Relaxed structures: Na2SrO2

Films of Na2SrO2 with (11-20) faces were cut to different thicknesses. Each has the bulk's composition, and bare surfaces. Indices refer to the conventional cell of the ordered crystal (P-3m1). The in-plane lattice was held at the bulk's, and all atoms relaxed.

Na2SrO2 (P-3m1), relaxed in HSE06:
{"group": "P-3m1", "cell": {"a": 3.751, "c": 6.181}, "sites": [["Na", "2d", "1/3", "2/3", 0.3711], ["O", "2d", "1/3", "2/3", 0.7667], ["Sr", "1a", 0, 0, 0]]}

Na2SrO2 (P-3m1), relaxed in r2SCAN+D3(BJ)-ATM:
{"group": "P-3m1", "cell": {"a": 3.738, "c": 6.135}, "sites": [["Na", "2d", "1/3", "2/3", 0.3723], ["O", "2d", "1/3", "2/3", 0.7658], ["Sr", "1a", 0, 0, 0]]}

The (11-20) surface of Na2SrO2 (P-3m1), 5.6 Å film, relaxed in HSE06:
15
Lattice="6.18 0 0 0 6.496 0 0 0 16.7412" pbc="T T F"
Na 3.89 0.948 6.377
Na 2.29 5.548 6.377
O 1.513 1.215 6.6
O 4.667 5.281 6.6
Sr 0 3.248 6.666
Sr 0 0 8.371
Na 2.439 2.146 8.371
O 4.813 2.177 8.371
O 1.367 4.319 8.371
Na 3.741 4.35 8.371
O 1.513 1.215 10.141
Sr 0 3.248 10.075
O 4.667 5.281 10.141
Na 3.89 0.948 10.364
Na 2.29 5.548 10.364

The (11-20) surface of Na2SrO2 (P-3m1), 5.6 Å film, relaxed in PBEsol:
15
Lattice="6.1746 0 0 0 6.4799 0 0 0 16.7412" pbc="T T F"
Na 3.9 0.953 6.355
Na 2.275 5.527 6.355
O 1.495 1.208 6.607
O 4.679 5.272 6.607
Sr 0 3.24 6.675
Sr 0 0 8.371
Na 2.444 2.127 8.371
O 4.823 2.179 8.371
O 1.351 4.301 8.371
Na 3.731 4.353 8.371
O 1.495 1.208 10.135
Sr 0 3.24 10.066
O 4.679 5.272 10.135
Na 3.9 0.953 10.386
Na 2.275 5.527 10.386

The (11-20) surface of Na2SrO2 (P-3m1), 5.6 Å film, relaxed in r2SCAN:
15
Lattice="6.1672 0 0 0 6.5011 0 0 0 16.7412" pbc="T T F"
Na 3.88 0.956 6.376
Na 2.287 5.545 6.376
O 1.51 1.21 6.607
O 4.657 5.291 6.607
Sr 0 3.251 6.656
Sr 0 0 8.371
Na 2.437 2.152 8.371
O 4.797 2.183 8.371
O 1.371 4.319 8.371
Na 3.73 4.349 8.371
O 1.51 1.21 10.135
Sr 0 3.251 10.085
O 4.657 5.291 10.135
Na 3.88 0.956 10.365
Na 2.287 5.545 10.365

The (11-20) surface of Na2SrO2 (P-3m1), 5.6 Å film, relaxed in r2SCAN+D3(BJ)-ATM:
15
Lattice="6.1371 0 0 0 6.4731 0 0 0 16.7412" pbc="T T F"
Na 3.863 0.956 6.376
Na 2.275 5.517 6.376
O 1.504 1.205 6.605
O 4.633 5.268 6.605
Sr 0 3.237 6.654
Sr 0 0 8.371
Na 2.426 2.142 8.371
O 4.772 2.173 8.371
O 1.365 4.3 8.371
Na 3.711 4.331 8.371
O 1.504 1.205 10.136
Sr 0 3.237 10.087
O 4.633 5.268 10.136
Na 3.863 0.956 10.366
Na 2.275 5.517 10.366

The (11-20) surface of Na2SrO2 (P-3m1), 7.5 Å film, relaxed in HSE06:
20
Lattice="6.18 0 0 0 6.496 0 0 0 18.6118" pbc="T T F"
Na 3.784 1.032 6.417
Na 2.396 5.464 6.417
O 1.5 1.177 6.662
Sr 0 3.248 6.702
O 4.68 5.319 6.662
Sr 0 0 8.178
O 4.739 2.146 8.248
O 1.441 4.35 8.248
Na 2.304 2.2 8.453
Na 3.876 4.296 8.453
Na 3.876 1.048 10.159
Na 2.304 5.448 10.159
O 1.441 1.102 10.364
Sr 0 3.248 10.433
O 4.739 5.394 10.364
Sr 0 0 11.91
O 4.68 2.071 11.95
O 1.5 4.425 11.95
Na 2.396 2.216 12.195
Na 3.784 4.28 12.195

The (11-20) surface of Na2SrO2 (P-3m1), 7.5 Å film, relaxed in PBEsol:
20
Lattice="6.1746 0 0 0 6.4799 0 0 0 18.6118" pbc="T T F"
Na 3.786 1.041 6.409
Na 2.388 5.439 6.409
O 1.488 1.173 6.672
Sr 0 3.24 6.707
O 4.686 5.307 6.672
Sr 0 0 8.185
O 4.75 2.143 8.251
O 1.424 4.337 8.251
Na 2.295 2.193 8.46
Na 3.879 4.287 8.46
Na 3.879 1.047 10.152
Na 2.295 5.433 10.152
O 1.424 1.097 10.36
Sr 0 3.24 10.427
O 4.75 5.383 10.36
Sr 0 0 11.905
O 4.686 2.067 11.939
O 1.488 4.413 11.939
Na 2.388 2.199 12.203
Na 3.786 4.281 12.203

The (11-20) surface of Na2SrO2 (P-3m1), 7.5 Å film, relaxed in r2SCAN:
20
Lattice="6.1672 0 0 0 6.5011 0 0 0 18.6118" pbc="T T F"
Na 3.788 1.028 6.415
Na 2.379 5.473 6.415
O 1.501 1.176 6.668
Sr 0 3.251 6.689
O 4.666 5.325 6.668
Sr 0 0 8.205
O 4.729 2.153 8.259
O 1.438 4.348 8.259
Na 2.31 2.201 8.452
Na 3.857 4.3 8.452
Na 3.857 1.05 10.16
Na 2.31 5.451 10.16
O 1.438 1.098 10.353
Sr 0 3.251 10.407
O 4.729 5.403 10.353
Sr 0 0 11.923
O 4.666 2.075 11.944
O 1.501 4.426 11.944
Na 2.379 2.223 12.197
Na 3.788 4.278 12.197

The (11-20) surface of Na2SrO2 (P-3m1), 7.5 Å film, relaxed in r2SCAN+D3(BJ)-ATM:
20
Lattice="6.1371 0 0 0 6.4731 0 0 0 18.6118" pbc="T T F"
Na 3.776 1.024 6.416
Na 2.361 5.449 6.416
O 1.494 1.171 6.668
Sr 0 3.237 6.687
O 4.643 5.302 6.668
Sr 0 0 8.215
O 4.706 2.145 8.264
O 1.431 4.329 8.264
Na 2.302 2.189 8.452
Na 3.835 4.284 8.452
Na 3.835 1.047 10.159
Na 2.302 5.426 10.159
O 1.431 1.092 10.348
O 4.706 5.381 10.348
Sr 0 3.237 10.397
Sr 0 0 11.924
O 4.643 2.065 11.944
O 1.494 4.408 11.944
Na 2.361 2.213 12.196
Na 3.776 4.26 12.196

The (11-20) surface of Na2SrO2 (P-3m1), 9.4 Å film, relaxed in HSE06:
25
Lattice="6.18 0 0 0 6.496 0 0 0 20.4823" pbc="T T F"
Na 3.824 1.004 6.393
Na 2.356 5.492 6.393
O 1.504 1.183 6.626
O 4.676 5.313 6.626
Sr 0 3.248 6.686
Sr 0 0 8.235
O 4.768 2.171 8.3
O 1.412 4.325 8.3
Na 2.37 2.153 8.41
Na 3.81 4.343 8.41
Na 3.969 1.018 10.241
O 1.459 1.129 10.241
Sr 0 3.248 10.241
O 4.721 5.367 10.241
Na 2.211 5.478 10.241
Na 2.37 2.153 12.072
Na 3.81 4.343 12.072
Sr 0 0 12.247
O 4.768 2.171 12.182
O 1.412 4.325 12.182
Sr 0 3.248 13.797
O 1.504 1.183 13.856
O 4.676 5.313 13.856
Na 3.824 1.004 14.089
Na 2.356 5.492 14.089

The (11-20) surface of Na2SrO2 (P-3m1), 9.4 Å film, relaxed in PBEsol:
25
Lattice="6.1746 0 0 0 6.4799 0 0 0 20.4823" pbc="T T F"
Na 3.828 1.012 6.382
Na 2.347 5.467 6.382
O 1.49 1.179 6.638
O 4.685 5.301 6.638
Sr 0 3.24 6.698
Sr 0 0 8.24
O 4.777 2.169 8.307
O 1.398 4.311 8.307
Na 2.366 2.143 8.418
Na 3.808 4.337 8.418
Na 3.982 1.015 10.241
O 1.435 1.125 10.241
Sr 0 3.24 10.241
O 4.74 5.355 10.241
Na 2.193 5.465 10.241
Na 2.366 2.143 12.064
Na 3.808 4.337 12.064
Sr 0 0 12.242
O 4.777 2.169 12.175
O 1.398 4.311 12.175
O 1.49 1.179 13.845
Sr 0 3.24 13.784
O 4.685 5.301 13.845
Na 3.828 1.012 14.1
Na 2.347 5.467 14.1

The (11-20) surface of Na2SrO2 (P-3m1), 9.4 Å film, relaxed in r2SCAN:
25
Lattice="6.1672 0 0 0 6.5011 0 0 0 20.4823" pbc="T T F"
Na 3.821 1.005 6.39
Na 2.346 5.496 6.39
O 1.502 1.183 6.631
O 4.665 5.318 6.631
Sr 0 3.251 6.674
Sr 0 0 8.249
O 4.754 2.175 8.305
O 1.413 4.326 8.305
Na 2.369 2.158 8.411
Na 3.799 4.343 8.411
Na 3.95 1.025 10.241
O 1.457 1.124 10.241
Sr 0 3.251 10.241
O 4.71 5.377 10.241
Na 2.217 5.476 10.241
Na 2.369 2.158 12.071
Na 3.799 4.343 12.071
Sr 0 0 12.233
O 4.754 2.175 12.177
O 1.413 4.326 12.177
Sr 0 3.251 13.808
O 1.502 1.183 13.851
O 4.665 5.318 13.851
Na 3.821 1.005 14.092
Na 2.346 5.496 14.092

The (11-20) surface of Na2SrO2 (P-3m1), 9.4 Å film, relaxed in r2SCAN+D3(BJ)-ATM:
25
Lattice="6.1371 0 0 0 6.4731 0 0 0 20.4823" pbc="T T F"
Na 3.807 1.003 6.396
Na 2.33 5.47 6.396
O 1.495 1.179 6.635
O 4.642 5.294 6.635
Sr 0 3.237 6.676
Sr 0 0 8.259
O 4.729 2.166 8.311
O 1.408 4.307 8.311
Na 2.358 2.148 8.415
Na 3.779 4.325 8.415
Na 3.926 1.024 10.241
O 1.452 1.117 10.241
Sr 0 3.237 10.241
Na 2.211 5.449 10.241
O 4.685 5.357 10.241
Na 2.358 2.148 12.067
Na 3.779 4.325 12.067
Sr 0 0 12.223
O 4.729 2.166 12.171
O 1.408 4.307 12.171
O 1.495 1.179 13.848
Sr 0 3.237 13.806
O 4.642 5.294 13.848
Na 3.807 1.003 14.087
Na 2.33 5.47 14.087

The (11-20) surface of Na2SrO2 (P-3m1), 11.2 Å film, relaxed in HSE06:
30
Lattice="6.18 0 0 0 6.496 0 0 0 22.3529" pbc="T T F"
Na 3.81 1.015 6.403
Na 2.37 5.481 6.403
O 1.502 1.178 6.64
O 4.678 5.318 6.64
Sr 0 3.248 6.687
Sr 0 0 8.216
O 4.757 2.167 8.277
O 1.423 4.329 8.277
Na 2.343 2.169 8.423
Na 3.837 4.327 8.423
Na 3.907 1.057 10.211
Na 2.273 5.439 10.211
O 1.451 1.103 10.29
Sr 0 3.248 10.3
O 4.729 5.393 10.29
Sr 0 0 12.053
O 4.729 2.145 12.063
Na 2.273 2.191 12.142
Na 3.907 4.305 12.142
O 1.451 4.351 12.063
Na 3.837 1.079 13.93
Na 2.343 5.417 13.93
O 1.423 1.081 14.076
Sr 0 3.248 14.137
O 4.757 5.415 14.076
Sr 0 0 15.666
O 4.678 2.07 15.713
O 1.502 4.426 15.713
Na 2.37 2.233 15.95
Na 3.81 4.263 15.95

The (11-20) surface of Na2SrO2 (P-3m1), 11.2 Å film, relaxed in PBEsol:
30
Lattice="6.1746 0 0 0 6.4799 0 0 0 22.3529" pbc="T T F"
Na 3.814 1.023 6.397
Na 2.361 5.457 6.397
O 1.488 1.174 6.655
Sr 0 3.24 6.699
O 4.686 5.306 6.655
Sr 0 0 8.226
O 4.767 2.164 8.286
O 1.408 4.316 8.286
Na 2.338 2.16 8.433
Na 3.837 4.32 8.433
Na 3.914 1.054 10.213
Na 2.26 5.426 10.213
O 1.433 1.099 10.293
Sr 0 3.24 10.299
O 4.742 5.381 10.293
Sr 0 0 12.054
O 4.742 2.141 12.06
Na 2.26 2.186 12.14
O 1.433 4.339 12.06
Na 3.914 4.294 12.14
Na 3.837 1.08 13.92
Na 2.338 5.4 13.92
O 1.408 1.076 14.067
Sr 0 3.24 14.127
O 4.767 5.404 14.067
Sr 0 0 15.654
O 4.686 2.066 15.698
O 1.488 4.414 15.698
Na 2.361 2.217 15.956
Na 3.814 4.263 15.956

The (11-20) surface of Na2SrO2 (P-3m1), 11.2 Å film, relaxed in r2SCAN:
30
Lattice="6.1672 0 0 0 6.5011 0 0 0 22.3529" pbc="T T F"
Na 3.81 1.014 6.4
Na 2.357 5.487 6.4
O 1.501 1.178 6.645
O 4.666 5.323 6.645
Sr 0 3.251 6.675
Sr 0 0 8.234
O 4.745 2.171 8.284
O 1.422 4.33 8.284
Na 2.345 2.172 8.424
Na 3.822 4.33 8.424
Na 3.894 1.059 10.213
Na 2.273 5.442 10.213
O 1.451 1.101 10.286
Sr 0 3.251 10.29
O 4.716 5.4 10.286
Sr 0 0 12.063
O 4.716 2.15 12.067
Na 2.273 2.191 12.14
Na 3.894 4.31 12.14
O 1.451 4.351 12.067
Na 3.822 1.079 13.929
Na 2.345 5.422 13.929
O 1.422 1.08 14.069
Sr 0 3.251 14.119
O 4.745 5.421 14.069
Sr 0 0 15.678
O 4.666 2.072 15.708
O 1.501 4.429 15.708
Na 2.357 2.237 15.953
Na 3.81 4.264 15.953

The (11-20) surface of Na2SrO2 (P-3m1), 11.2 Å film, relaxed in r2SCAN+D3(BJ)-ATM:
30
Lattice="6.1371 0 0 0 6.4731 0 0 0 22.3529" pbc="T T F"
Na 3.796 1.011 6.408
Na 2.341 5.462 6.408
O 1.494 1.174 6.651
Sr 0 3.237 6.679
O 4.643 5.299 6.651
Sr 0 0 8.248
O 4.721 2.161 8.294
O 1.416 4.312 8.294
Na 2.336 2.161 8.431
Na 3.801 4.312 8.431
Na 3.873 1.056 10.217
Na 2.264 5.417 10.217
O 1.446 1.095 10.287
Sr 0 3.237 10.289
O 4.692 5.378 10.287
Sr 0 0 12.064
O 4.692 2.142 12.066
Na 2.264 2.181 12.136
O 1.446 4.332 12.066
Na 3.873 4.292 12.136
Na 3.801 1.075 13.922
Na 2.336 5.398 13.922
O 1.416 1.075 14.059
Sr 0 3.237 14.105
O 4.721 5.398 14.059
Sr 0 0 15.673
O 4.643 2.062 15.702
O 1.494 4.411 15.702
Na 2.341 2.226 15.944
Na 3.796 4.247 15.944
